Relaxed structures from a DFT study of a vacancy of W in free-standing monolayer 2H-WS2

They can include metastable forms and reference structures, such as a clean host or a free molecule. Learned potentials proposed many of the starting structures, and made any amorphous part.

A slab (S72W35, charge +2, net moment 2 μB), relaxed in r2SCAN+rVV10:
107
Lattice="19.0199 0 0 -9.5099 16.4717 0 0 0 19" pbc="T T F"
S 6.339 1.834 7.937
S 9.509 1.834 7.934
S 12.679 1.834 7.934
S -1.587 4.618 7.926
S 1.587 4.616 7.927
S 4.758 4.572 7.938
S 7.925 4.576 7.938
S 11.093 4.576 7.936
S 14.261 4.574 7.935
S -3.174 7.328 7.936
S 0 7.336 7.934
S 3.174 7.327 7.936
S 6.343 7.318 7.935
S 9.509 7.319 7.937
S 12.676 7.319 7.934
S -4.751 10.059 7.936
S -1.584 10.066 7.934
S 1.583 10.066 7.933
S 4.75 10.058 7.935
S 7.928 10.063 7.935
S 11.091 10.064 7.936
S -6.304 12.787 7.927
S -3.157 12.803 7.934
S -0.001 12.809 7.933
S 3.155 12.802 7.932
S 6.304 12.786 7.923
S -4.718 15.537 7.927
S 4.716 15.537 7.922
S -1.578 15.556 7.936
S 1.576 15.556 7.934
S -0.001 1.85 8.01
S 3.143 1.815 7.957
S 15.875 1.816 7.951
S 9.51 12.84 7.953
S -7.909 15.545 8.011
S 7.901 15.542 7.998
W 6.352 0.005 9.502
W 9.51 0.005 9.5
W 12.667 0.005 9.498
W 4.747 2.741 9.503
W 7.926 2.745 9.502
W 11.093 2.745 9.5
W 14.272 2.74 9.499
W -1.572 2.815 9.5
W 1.571 2.816 9.505
W 0 5.511 9.502
W 3.181 5.498 9.502
W 6.34 5.491 9.502
W 9.509 5.49 9.501
W 12.679 5.491 9.5
W 15.839 5.498 9.501
W -1.587 8.242 9.501
W 1.586 8.242 9.501
W 4.759 8.233 9.501
W 7.924 8.234 9.501
W 11.095 8.234 9.501
W 14.26 8.233 9.501
W -3.165 10.975 9.501
W 0 10.981 9.5
W 3.165 10.976 9.5
W 6.338 10.967 9.499
W 9.509 10.989 9.501
W 12.681 10.967 9.502
W -7.857 13.702 9.502
W -4.737 13.715 9.502
W -1.578 13.724 9.5
W 1.578 13.724 9.499
W 4.736 13.716 9.498
W 7.857 13.702 9.498
W -6.286 16.424 9.505
W 6.285 16.424 9.496
S 15.875 1.814 11.046
S 0.001 1.855 11
S 9.509 12.841 11.047
S -7.903 15.545 11
S 7.91 15.548 10.987
S 3.145 1.816 11.051
S 6.34 1.834 11.067
S 9.51 1.834 11.067
S 12.68 1.833 11.064
S -1.588 4.617 11.077
S 1.587 4.619 11.078
S 4.758 4.573 11.068
S 7.926 4.576 11.066
S 11.094 4.576 11.065
S 14.261 4.572 11.065
S -3.175 7.328 11.066
S -0.001 7.337 11.068
S 3.174 7.328 11.067
S 6.343 7.319 11.069
S 9.51 7.319 11.065
S 12.676 7.318 11.067
S -4.751 10.058 11.066
S -1.583 10.067 11.068
S 1.583 10.067 11.067
S 4.75 10.059 11.065
S 7.928 10.064 11.065
S 11.09 10.064 11.066
S -6.305 12.787 11.078
S -3.156 12.802 11.068
S 0 12.809 11.067
S 3.156 12.803 11.066
S 6.304 12.788 11.074
S -4.715 15.537 11.078
S 4.717 15.537 11.073
S -1.576 15.556 11.066
S 1.577 15.556 11.064

A slab (S72W35, charge +2), relaxed in r2SCAN+rVV10:
107
Lattice="19.0199 0 0 -9.5099 16.4717 0 0 0 19" pbc="T T F"
S 6.332 1.832 7.938
S 9.509 1.834 7.938
S 12.686 1.832 7.938
S -1.588 4.616 7.932
S 1.586 4.617 7.932
S 4.752 4.569 7.939
S 7.923 4.575 7.941
S 11.095 4.576 7.94
S 14.266 4.57 7.938
S -3.174 7.328 7.938
S -0.001 7.337 7.936
S 3.172 7.328 7.939
S 6.342 7.319 7.94
S 9.509 7.322 7.94
S 12.676 7.319 7.938
S -4.751 10.06 7.936
S -1.584 10.067 7.937
S 1.583 10.067 7.937
S 4.75 10.061 7.939
S 7.928 10.071 7.939
S 11.089 10.071 7.937
S -6.308 12.79 7.929
S -3.157 12.804 7.933
S -0.001 12.81 7.936
S 3.157 12.804 7.935
S 6.305 12.791 7.933
S -4.717 15.539 7.929
S 4.722 15.539 7.932
S -1.578 15.557 7.937
S 1.577 15.556 7.937
S 3.133 1.811 7.955
S 15.886 1.809 7.959
S 0 1.882 7.969
S 9.508 12.854 7.956
S -7.876 15.532 7.962
S 7.882 15.528 7.97
W 6.352 0.003 9.5
W 9.509 0.004 9.5
W 12.666 0.003 9.5
W 4.74 2.737 9.501
W 7.921 2.745 9.501
W 11.097 2.745 9.5
W 14.278 2.738 9.501
W -1.553 2.8 9.502
W 1.551 2.8 9.501
W -0.001 5.516 9.501
W 3.178 5.501 9.502
W 6.337 5.489 9.501
W 9.509 5.491 9.501
W 12.681 5.489 9.5
W 15.84 5.501 9.501
W -1.587 8.242 9.501
W 1.585 8.242 9.501
W 4.757 8.234 9.501
W 7.925 8.239 9.501
W 11.093 8.239 9.5
W 14.261 8.235 9.5
W -3.167 10.978 9.499
W -0.001 10.982 9.5
W 3.164 10.978 9.501
W 6.335 10.969 9.502
W 9.509 10.998 9.5
W 12.683 10.969 9.498
W -7.862 13.728 9.499
W -4.735 13.715 9.498
W -1.581 13.725 9.499
W 1.579 13.725 9.5
W 4.733 13.715 9.502
W 7.861 13.728 9.501
W -6.311 16.416 9.495
W 6.309 16.416 9.505
S 3.132 1.807 11.042
S 15.885 1.811 11.046
S 0 1.884 11.035
S 9.51 12.853 11.044
S -7.883 15.528 11.03
S 7.877 15.532 11.036
S 6.332 1.831 11.063
S 9.509 1.834 11.062
S 12.685 1.832 11.063
S -1.588 4.616 11.071
S 1.585 4.615 11.07
S 4.752 4.569 11.064
S 7.923 4.575 11.061
S 11.094 4.575 11.06
S 14.265 4.57 11.063
S -3.174 7.328 11.063
S -0.001 7.337 11.067
S 3.172 7.328 11.065
S 6.342 7.319 11.063
S 9.509 7.322 11.061
S 12.676 7.319 11.062
S -4.752 10.061 11.062
S -1.585 10.068 11.064
S 1.582 10.068 11.064
S 4.749 10.06 11.064
S 7.929 10.071 11.063
S 11.09 10.072 11.061
S -6.307 12.79 11.067
S -3.159 12.805 11.065
S -0.002 12.81 11.063
S 3.155 12.804 11.066
S 6.306 12.789 11.071
S -4.724 15.538 11.067
S 4.715 15.539 11.071
S -1.579 15.556 11.062
S 1.576 15.556 11.063

A slab (S72W35), relaxed in r2SCAN+rVV10:
107
Lattice="19.0199 0 0 -9.5099 16.4717 0 0 0 19" pbc="T T F"
S 6.331 1.831 7.936
S 9.509 1.834 7.934
S 12.688 1.832 7.933
S 0 1.901 7.949
S -1.589 4.617 7.939
S 1.59 4.616 7.941
S 4.75 4.568 7.937
S 7.923 4.575 7.935
S 11.096 4.575 7.934
S 14.269 4.568 7.935
S -3.172 7.331 7.932
S 0 7.338 7.93
S 3.172 7.33 7.932
S 6.342 7.318 7.934
S 9.51 7.321 7.933
S 12.678 7.319 7.933
S -4.746 10.058 7.93
S -1.582 10.067 7.93
S 1.582 10.067 7.93
S 4.746 10.057 7.929
S 7.929 10.072 7.931
S 11.091 10.072 7.932
S -6.302 12.783 7.932
S -3.153 12.802 7.927
S 0 12.808 7.929
S 3.153 12.801 7.925
S 6.303 12.783 7.93
S 9.511 12.859 7.949
S -7.848 15.513 7.926
S -4.714 15.541 7.935
S 4.714 15.541 7.932
S 7.852 15.514 7.925
S -1.575 15.554 7.931
S 1.574 15.553 7.929
S 3.126 1.806 7.962
S 15.894 1.808 7.959
W 6.361 0 9.497
W 9.51 0 9.496
W 12.659 0 9.494
W 4.737 2.735 9.5
W 7.921 2.745 9.497
W 11.098 2.745 9.496
W 14.283 2.735 9.497
W -1.536 2.79 9.504
W 1.535 2.789 9.506
W -3.181 5.509 9.498
W 0 5.524 9.501
W 3.181 5.508 9.5
W 6.338 5.488 9.498
W 9.51 5.491 9.496
W 12.682 5.488 9.496
W -4.755 8.236 9.496
W -1.584 8.244 9.497
W 1.585 8.244 9.497
W 4.755 8.236 9.496
W 7.926 8.24 9.495
W 11.094 8.24 9.495
W -6.329 10.963 9.495
W -3.162 10.977 9.496
W 0 10.981 9.496
W 3.163 10.977 9.495
W 6.33 10.963 9.493
W 9.51 11.002 9.492
W -7.861 13.747 9.488
W -4.726 13.71 9.495
W -1.577 13.722 9.496
W 1.578 13.722 9.494
W 4.726 13.71 9.492
W 7.862 13.748 9.487
W -6.326 16.407 9.498
W 6.327 16.407 9.494
S 3.129 1.805 11.042
S 15.89 1.805 11.038
S 9.51 12.863 11.028
S 6.333 1.83 11.06
S 9.511 1.833 11.059
S 12.687 1.83 11.058
S -0.001 1.921 11.075
S -1.592 4.622 11.062
S 1.591 4.622 11.063
S 4.752 4.569 11.062
S 7.925 4.575 11.059
S 11.096 4.575 11.058
S 14.268 4.568 11.059
S -3.173 7.333 11.062
S 0 7.342 11.067
S 3.173 7.333 11.063
S 6.343 7.32 11.059
S 9.51 7.323 11.058
S 12.677 7.32 11.058
S -4.747 10.059 11.061
S -1.582 10.068 11.062
S 1.583 10.069 11.062
S 4.748 10.06 11.06
S 7.93 10.075 11.056
S 11.09 10.074 11.056
S -6.307 12.786 11.055
S -3.153 12.802 11.064
S 0.001 12.808 11.061
S 3.155 12.802 11.062
S 6.307 12.787 11.053
S -7.86 15.519 11.052
S -4.713 15.538 11.058
S 4.715 15.539 11.055
S 7.858 15.519 11.051
S -1.573 15.553 11.061
S 1.575 15.553 11.06

A slab (S72W35, net moment 2 μB), relaxed in r2SCAN+rVV10:
107
Lattice="19.0199 0 0 -9.5099 16.4717 0 0 0 19" pbc="T T F"
S 3.194 1.844 7.944
S 6.36 1.839 7.942
S 9.523 1.835 7.942
S 12.696 1.828 7.942
S -1.568 4.586 7.94
S 1.6 4.597 7.938
S 4.773 4.588 7.942
S 7.941 4.584 7.942
S 11.108 4.578 7.943
S 14.281 4.561 7.943
S -3.169 7.319 7.943
S 0 7.325 7.939
S 3.172 7.323 7.939
S 6.351 7.329 7.942
S 9.519 7.331 7.943
S 12.684 7.323 7.942
S -4.756 10.068 7.943
S -1.591 10.063 7.94
S 1.571 10.057 7.939
S 4.737 10.05 7.939
S 7.932 10.081 7.942
S 11.09 10.086 7.943
S -6.323 12.821 7.94
S -3.167 12.81 7.94
S -0.015 12.804 7.939
S 3.133 12.79 7.934
S 6.277 12.767 7.937
S 1.562 15.549 7.939
S 4.685 15.524 7.937
S 7.792 15.479 7.925
S -4.731 15.559 7.938
S -1.582 15.557 7.939
S 0.041 1.809 7.999
S 15.906 1.785 7.967
S 9.499 12.882 7.968
S -7.927 15.604 8.004
W 3.215 0.018 9.508
W 6.358 0.007 9.506
W 9.506 0.002 9.505
W 11.11 2.746 9.504
W 14.295 2.727 9.503
W -1.509 2.762 9.504
W 1.622 2.775 9.507
W 4.777 2.758 9.506
W 7.942 2.754 9.505
W -3.164 5.486 9.505
W 0.009 5.501 9.505
W 3.185 5.503 9.505
W 6.356 5.501 9.505
W 9.524 5.498 9.505
W 12.694 5.489 9.504
W -4.754 8.237 9.505
W -1.585 8.236 9.505
W 1.583 8.233 9.505
W 4.754 8.231 9.505
W 7.933 8.248 9.504
W 11.101 8.249 9.505
W -6.341 10.988 9.505
W -3.171 10.981 9.505
W -0.01 10.975 9.505
W 3.15 10.967 9.504
W 6.319 10.956 9.504
W 9.509 11.015 9.504
W -4.742 13.729 9.506
W -1.588 13.726 9.505
W 1.563 13.716 9.504
W 4.703 13.696 9.503
W 7.822 13.73 9.502
W -7.872 13.782 9.506
W 6.293 16.382 9.5
W 3.138 16.466 9.503
S 0.042 1.813 11.016
S 15.906 1.783 11.038
S 9.497 12.882 11.039
S -7.919 15.602 11.017
S 3.195 1.845 11.07
S 6.361 1.839 11.069
S 9.523 1.836 11.068
S 12.697 1.828 11.065
S -1.569 4.585 11.07
S 1.6 4.598 11.073
S 4.773 4.589 11.069
S 7.941 4.585 11.068
S 11.109 4.578 11.066
S 14.281 4.56 11.066
S -3.169 7.319 11.067
S 0 7.325 11.071
S 3.172 7.324 11.071
S 6.351 7.329 11.068
S 9.519 7.331 11.066
S 12.684 7.322 11.067
S -4.756 10.068 11.067
S -1.591 10.063 11.07
S 1.572 10.058 11.07
S 4.737 10.051 11.07
S 7.931 10.081 11.066
S 11.089 10.086 11.066
S -6.323 12.82 11.071
S -3.166 12.809 11.071
S -0.014 12.804 11.07
S 3.134 12.791 11.073
S 6.278 12.768 11.068
S 1.564 15.549 11.07
S 4.688 15.525 11.068
S 7.798 15.482 11.07
S -4.728 15.558 11.075
S -1.581 15.557 11.071

A slab (S72W35), relaxed in r2SCAN+rVV10:
107
Lattice="19.0199 0 0 -9.5099 16.4717 0 0 0 19" pbc="T T F"
S 6.326 1.81 7.836
S 9.509 1.824 7.81
S 12.697 1.823 7.804
S 15.917 1.791 7.834
S 0.013 1.937 7.832
S 4.749 4.546 7.818
S -1.583 4.638 7.806
S 1.598 4.602 7.824
S 7.927 4.565 7.804
S 11.104 4.57 7.8
S 14.279 4.565 7.804
S -3.174 7.344 7.812
S -0.002 7.349 7.808
S 3.171 7.329 7.803
S 6.346 7.317 7.801
S 9.519 7.324 7.804
S 12.685 7.324 7.81
S -4.758 10.087 7.841
S -1.6 10.086 7.828
S 1.571 10.074 7.811
S 4.748 10.061 7.803
S 7.947 10.086 7.818
S 11.105 10.088 7.836
S -0.025 12.814 7.828
S 3.145 12.798 7.808
S 6.323 12.786 7.824
S -1.604 15.549 7.841
S 1.563 15.548 7.812
S 4.702 15.523 7.805
S 7.838 15.49 7.83
S 3.106 1.732 7.91
S -3.204 12.831 7.879
S -6.344 12.863 7.906
S 9.563 12.915 7.91
S -4.801 15.535 7.906
W 6.348 -0.001 9.424
W 9.506 0 9.382
W 4.748 2.726 9.4
W 7.929 2.742 9.377
W 11.106 2.74 9.365
W 14.295 2.728 9.362
W -1.516 2.818 9.363
W 1.577 2.806 9.425
W -3.177 5.512 9.371
W 0.005 5.532 9.377
W 3.183 5.512 9.375
W 6.343 5.484 9.364
W 9.516 5.487 9.361
W 12.69 5.483 9.365
W -4.757 8.239 9.382
W 1.586 8.248 9.372
W 4.757 8.234 9.364
W 7.932 8.236 9.364
W 11.1 8.234 9.377
W -1.587 8.252 9.381
W -6.335 10.975 9.424
W -3.173 10.982 9.414
W -0.007 10.985 9.388
W 3.16 10.973 9.372
W 6.328 10.959 9.375
W 9.523 10.997 9.4
W -1.587 13.729 9.414
W 1.57 13.72 9.381
W 4.721 13.701 9.376
W 7.867 13.703 9.424
S -8.665 15.983 9.395
W 6.311 16.376 9.364
W 3.148 16.467 9.37
W -7.831 13.71 9.546
W -4.766 13.733 9.484
W -6.279 16.398 9.545
S 9.523 1.838 10.936
S 12.699 1.83 10.926
S 15.916 1.792 10.89
S -1.588 4.633 10.938
S 4.765 4.579 10.937
S 7.933 4.579 10.927
S 11.102 4.571 10.924
S 14.275 4.559 10.926
S -3.172 7.329 10.941
S 0.003 7.348 10.943
S 3.179 7.337 10.935
S 6.347 7.317 10.923
S 9.511 7.312 10.927
S 12.68 7.306 10.936
S 4.745 10.05 10.935
S 1.585 10.066 10.942
S 7.927 10.056 10.937
S 3.148 12.795 10.943
S 4.703 15.53 10.937
S 1.577 15.554 10.941
S 6.354 1.849 10.96
S 3.159 1.853 10.996
S 0.006 1.951 10.953
S 1.599 4.649 10.954
S -4.748 10.041 10.97
S 11.085 10.044 10.96
S -1.579 10.064 10.96
S -3.145 12.797 10.999
S 0.005 12.807 10.96
S 6.283 12.762 10.953
S 9.484 12.809 10.996
S 7.823 15.491 10.952
S -1.559 15.564 10.97
S -6.312 12.738 11.073
S -4.678 15.569 11.073
S -7.824 15.498 11.2

A slab (S72W35, net moment 4 μB), relaxed in r2SCAN+rVV10:
107
Lattice="19.0199 0 0 -9.5099 16.4717 0 0 0 19" pbc="T T F"
S 3.153 1.818 7.947
S 6.34 1.83 7.936
S 9.512 1.831 7.936
S 12.684 1.83 7.939
S -1.585 4.61 7.928
S 1.586 4.612 7.926
S 4.756 4.575 7.935
S 7.927 4.575 7.936
S 11.096 4.574 7.938
S 14.266 4.571 7.938
S -3.172 7.327 7.935
S 0 7.337 7.932
S 3.172 7.329 7.933
S 6.342 7.32 7.936
S 9.511 7.32 7.937
S 12.679 7.318 7.937
S -4.75 10.06 7.936
S -1.583 10.067 7.934
S 1.583 10.067 7.934
S 4.75 10.061 7.935
S 7.926 10.066 7.938
S 11.094 10.065 7.939
S -6.312 12.794 7.93
S -3.156 12.803 7.934
S 0 12.809 7.935
S 3.156 12.802 7.935
S 6.309 12.792 7.931
S -4.726 15.539 7.929
S 4.725 15.537 7.932
S -1.577 15.554 7.935
S 1.579 15.554 7.937
S 0.003 1.843 8.009
S 15.876 1.813 7.953
S 9.51 12.831 7.951
S 7.916 15.546 8.016
S -7.916 15.55 8.012
W 6.352 -0.002 9.499
W 9.51 0 9.5
W 12.668 -0.001 9.502
W 4.75 2.742 9.497
W 7.926 2.745 9.499
W 11.097 2.744 9.5
W 14.275 2.739 9.501
W -1.571 2.798 9.499
W 1.581 2.8 9.497
W -3.175 5.5 9.5
W 0.001 5.515 9.498
W 3.176 5.503 9.497
W 6.34 5.49 9.498
W 9.511 5.49 9.499
W 12.682 5.488 9.5
W -4.755 8.235 9.5
W -1.585 8.242 9.499
W 1.586 8.242 9.499
W 4.756 8.235 9.499
W 7.925 8.235 9.5
W 11.096 8.235 9.5
W -6.333 10.97 9.501
W -3.165 10.976 9.5
W 0 10.981 9.5
W 3.164 10.976 9.5
W 6.332 10.969 9.501
W 9.51 10.986 9.501
W -7.878 13.704 9.501
W -4.735 13.714 9.5
W -1.579 13.723 9.5
W 1.579 13.723 9.501
W 4.733 13.712 9.502
W 7.875 13.701 9.503
W -6.297 16.442 9.499
W 6.3 16.432 9.503
S 0.005 1.842 10.986
S 3.153 1.819 11.049
S 15.877 1.815 11.05
S 7.915 15.545 10.992
S -7.916 15.551 10.988
S 6.339 1.831 11.06
S 9.51 1.832 11.063
S 12.683 1.831 11.064
S -1.583 4.61 11.07
S 1.587 4.611 11.069
S 4.756 4.574 11.06
S 7.925 4.575 11.061
S 11.095 4.575 11.062
S 14.267 4.572 11.063
S -3.171 7.327 11.064
S 0.001 7.337 11.065
S 3.172 7.327 11.063
S 6.341 7.319 11.062
S 9.51 7.319 11.062
S 12.679 7.318 11.063
S -4.75 10.06 11.065
S -1.583 10.066 11.065
S 1.582 10.066 11.065
S 4.749 10.059 11.065
S 7.926 10.064 11.063
S 11.094 10.065 11.063
S -6.311 12.795 11.071
S -3.156 12.803 11.066
S -0.001 12.808 11.066
S 3.155 12.801 11.068
S 6.309 12.79 11.074
S 9.511 12.83 11.053
S -4.727 15.54 11.07
S 4.724 15.538 11.073
S -1.579 15.555 11.064
S 1.578 15.554 11.066

A slab (S72W35, charge +1, net moment 1 μB), relaxed in r2SCAN+rVV10:
107
Lattice="19.0199 0 0 -9.5099 16.4717 0 0 0 19" pbc="T T F"
S 6.346 1.835 7.936
S 9.517 1.833 7.934
S 12.692 1.828 7.933
S -1.578 4.605 7.93
S 1.597 4.621 7.927
S 4.765 4.576 7.935
S 7.934 4.577 7.936
S 11.103 4.574 7.934
S 14.274 4.564 7.934
S -3.172 7.325 7.932
S 0 7.335 7.93
S 3.175 7.329 7.933
S 6.348 7.321 7.934
S 9.516 7.322 7.935
S 12.681 7.318 7.933
S -4.754 10.063 7.934
S -1.588 10.066 7.932
S 1.577 10.064 7.931
S 4.744 10.053 7.932
S 7.93 10.069 7.935
S 11.091 10.072 7.936
S -6.316 12.803 7.931
S -3.163 12.806 7.933
S -0.007 12.807 7.932
S 3.146 12.796 7.928
S 6.295 12.773 7.933
S -4.721 15.544 7.928
S 4.706 15.531 7.933
S 7.837 15.493 7.927
S -1.579 15.556 7.934
S 1.571 15.551 7.932
S 3.155 1.822 7.953
S 15.898 1.797 7.954
S 0.032 1.868 7.969
S 9.505 12.855 7.957
S -7.916 15.575 8.003
W 6.354 0.006 9.5
W 9.509 0.002 9.498
W 4.756 2.745 9.5
W 7.934 2.747 9.499
W 11.105 2.743 9.497
W 14.289 2.729 9.496
W -1.534 2.782 9.495
W 1.574 2.81 9.499
W -3.172 5.496 9.496
W 0.006 5.513 9.497
W 3.187 5.504 9.499
W 6.348 5.493 9.499
W 9.518 5.491 9.498
W 12.689 5.486 9.497
W -1.587 8.24 9.497
W 1.584 8.24 9.498
W 4.758 8.232 9.498
W 7.93 8.238 9.499
W 11.099 8.238 9.498
W 14.264 8.234 9.497
W -3.169 10.978 9.498
W -0.006 10.979 9.498
W 3.158 10.972 9.498
W 6.328 10.956 9.498
W 9.509 10.999 9.499
W 12.681 10.975 9.499
W -7.874 13.735 9.501
W -4.74 13.721 9.5
W -1.584 13.724 9.499
W 1.572 13.719 9.497
W 4.719 13.702 9.497
W 7.848 13.73 9.499
W -6.293 16.436 9.502
W 6.319 16.395 9.494
W 3.148 16.469 9.497
S 3.155 1.824 11.047
S 15.899 1.796 11.035
S 0.031 1.866 11.024
S 9.504 12.854 11.042
S -7.909 15.572 11.006
S 6.347 1.836 11.063
S 9.519 1.833 11.062
S 12.694 1.828 11.06
S -1.579 4.603 11.063
S 1.596 4.622 11.069
S 4.765 4.577 11.063
S 7.934 4.577 11.062
S 11.104 4.574 11.06
S 14.275 4.563 11.059
S -3.171 7.324 11.062
S -0.001 7.334 11.065
S 3.174 7.329 11.063
S 6.348 7.321 11.063
S 9.516 7.321 11.061
S 12.682 7.317 11.062
S -4.753 10.061 11.063
S -1.588 10.065 11.063
S 1.577 10.064 11.064
S 4.743 10.054 11.064
S 7.929 10.069 11.063
S 11.091 10.071 11.062
S -6.316 12.802 11.07
S -3.162 12.805 11.066
S -0.006 12.806 11.064
S 3.146 12.797 11.067
S 6.294 12.773 11.062
S -4.719 15.544 11.073
S 4.709 15.533 11.059
S 7.84 15.495 11.063
S -1.578 15.556 11.064
S 1.572 15.551 11.063

A slab (S72W35, charge +1, net moment 3 μB), relaxed in r2SCAN+rVV10:
107
Lattice="19.0199 0 0 -9.5099 16.4717 0 0 0 19" pbc="T T F"
S 3.174 1.832 7.939
S 6.349 1.835 7.936
S 9.514 1.835 7.935
S 12.685 1.833 7.937
S -1.581 4.608 7.927
S 1.59 4.599 7.931
S 4.763 4.581 7.936
S 7.932 4.579 7.936
S 11.099 4.577 7.937
S 14.268 4.571 7.936
S -3.171 7.325 7.937
S 0.001 7.332 7.933
S 3.173 7.325 7.934
S 6.346 7.322 7.935
S 9.513 7.324 7.937
S 12.68 7.321 7.936
S -4.752 10.063 7.937
S -1.585 10.066 7.934
S 1.58 10.063 7.934
S 4.747 10.056 7.935
S 7.93 10.07 7.938
S 11.092 10.071 7.936
S -6.309 12.799 7.928
S -3.16 12.807 7.934
S -0.005 12.808 7.934
S 3.148 12.799 7.933
S 6.294 12.782 7.924
S -4.733 15.549 7.932
S 4.707 15.531 7.924
S -1.58 15.557 7.934
S 1.572 15.555 7.935
S 0.002 1.818 8.017
S 15.881 1.804 7.956
S 9.504 12.853 7.958
S 7.871 15.525 7.992
S -7.933 15.563 8.018
W 3.209 0.002 9.502
W 6.353 0.003 9.5
W 9.507 0.004 9.5
W 12.663 0 9.5
W 4.761 2.749 9.5
W 7.931 2.75 9.5
W 11.099 2.746 9.5
W 14.279 2.74 9.5
W -1.549 2.801 9.499
W 1.605 2.779 9.5
W 0.002 5.508 9.5
W 3.18 5.501 9.5
W 6.347 5.494 9.5
W 9.515 5.493 9.5
W 12.684 5.491 9.5
W 15.845 5.494 9.5
W -1.585 8.24 9.5
W 1.586 8.238 9.5
W 4.757 8.232 9.5
W 7.927 8.239 9.5
W 11.097 8.24 9.5
W 14.264 8.235 9.5
W -3.166 10.979 9.5
W -0.003 10.98 9.5
W 3.161 10.973 9.5
W 6.332 10.966 9.5
W 9.512 10.996 9.501
W 12.681 10.975 9.501
W -7.857 13.729 9.501
W -4.739 13.719 9.501
W -1.583 13.727 9.5
W 1.573 13.723 9.5
W 4.727 13.71 9.5
W 7.843 13.698 9.5
W 6.275 16.417 9.5
S 0.004 1.821 10.986
S 15.882 1.804 11.043
S 9.504 12.853 11.044
S 7.875 15.527 11.005
S -7.928 15.562 10.991
S 3.175 1.833 11.062
S 6.349 1.835 11.064
S 9.514 1.835 11.064
S 12.686 1.833 11.062
S -1.58 4.607 11.073
S 1.59 4.599 11.068
S 4.763 4.581 11.064
S 7.932 4.579 11.064
S 11.099 4.577 11.063
S 14.268 4.571 11.064
S -3.171 7.325 11.064
S 0.001 7.332 11.066
S 3.173 7.325 11.066
S 6.346 7.322 11.065
S 9.513 7.324 11.063
S 12.68 7.321 11.065
S -4.752 10.063 11.064
S -1.585 10.066 11.066
S 1.58 10.063 11.066
S 4.747 10.056 11.065
S 7.93 10.07 11.063
S 11.092 10.071 11.065
S -6.309 12.798 11.075
S -3.159 12.806 11.067
S -0.005 12.808 11.066
S 3.148 12.799 11.067
S 6.293 12.782 11.076
S -4.732 15.549 11.069
S 4.707 15.531 11.076
S -1.58 15.557 11.066
S 1.572 15.555 11.065

A slab (S72W35, charge +1, net moment 1 μB), relaxed in HSE06:
107
Lattice="18.9535 0 0 -9.4768 16.4142 0 0 0 19" pbc="T T F"
S 6.319 1.828 7.939
S 9.484 1.826 7.937
S 12.65 1.821 7.937
S 0.023 1.914 7.944
S 14.225 4.548 7.937
S -1.577 4.606 7.934
S 1.591 4.616 7.932
S 4.745 4.559 7.936
S 7.904 4.558 7.938
S 11.064 4.556 7.938
S -3.162 7.306 7.936
S -0.001 7.319 7.931
S 3.164 7.308 7.935
S 6.324 7.293 7.937
S 9.482 7.292 7.938
S 12.637 7.289 7.937
S -4.737 10.026 7.937
S -1.582 10.036 7.935
S 1.572 10.034 7.934
S 4.728 10.02 7.935
S 7.901 10.029 7.938
S 11.053 10.031 7.941
S -6.288 12.75 7.929
S 6.272 12.727 7.935
S -3.151 12.762 7.937
S -0.006 12.765 7.935
S 3.136 12.754 7.932
S 7.818 15.436 7.942
S -4.706 15.486 7.928
S -1.574 15.503 7.937
S 1.568 15.499 7.936
S 4.695 15.476 7.936
S 3.133 1.812 7.959
S 15.849 1.791 7.962
S 9.473 12.801 7.962
S -7.909 15.514 8.041
W 6.329 0.003 9.498
W 9.476 0.003 9.497
W 4.734 2.736 9.497
W 7.903 2.735 9.497
W 11.067 2.732 9.496
W 14.24 2.721 9.495
W -1.522 2.79 9.494
W 1.551 2.81 9.498
W -3.164 5.485 9.496
W 0.005 5.509 9.496
W 3.176 5.491 9.496
W 6.323 5.47 9.497
W 9.483 5.469 9.497
W 12.644 5.465 9.496
W -1.581 8.218 9.496
W 1.579 8.218 9.496
W 4.741 8.205 9.496
W 7.901 8.205 9.497
W 11.06 8.204 9.498
W 14.213 8.206 9.497
W -3.158 10.94 9.498
W -0.005 10.945 9.496
W 3.148 10.936 9.496
W 6.307 10.917 9.497
W 12.638 10.934 9.499
W 9.474 10.951 9.499
W -7.835 13.656 9.502
W -4.726 13.672 9.5
W -1.577 13.679 9.497
W 1.567 13.673 9.496
W 4.705 13.655 9.497
W 7.815 13.671 9.499
W 6.295 16.336 9.496
W -6.261 16.375 9.501
W 3.141 16.411 9.497
S 3.134 1.815 11.039
S 15.849 1.791 11.028
S 0.023 1.91 11.045
S 9.472 12.798 11.039
S -7.899 15.509 10.972
S 6.32 1.829 11.056
S 9.484 1.826 11.056
S 12.651 1.821 11.055
S 14.225 4.547 11.054
S -1.577 4.604 11.056
S 1.591 4.618 11.06
S 4.744 4.56 11.057
S 7.904 4.559 11.055
S 11.064 4.556 11.055
S -3.161 7.305 11.057
S 0 7.319 11.06
S 3.163 7.308 11.057
S 6.323 7.292 11.056
S 9.481 7.291 11.056
S 12.637 7.288 11.057
S -4.736 10.025 11.058
S -1.581 10.035 11.059
S 1.572 10.033 11.058
S 4.727 10.019 11.057
S 7.9 10.027 11.058
S 11.052 10.029 11.056
S -6.286 12.747 11.072
S 6.27 12.726 11.061
S -3.149 12.761 11.059
S -0.006 12.765 11.059
S 3.135 12.753 11.061
S 7.82 15.435 11.054
S -4.703 15.486 11.072
S -1.573 15.503 11.058
S 1.568 15.499 11.057
S 4.695 15.477 11.057
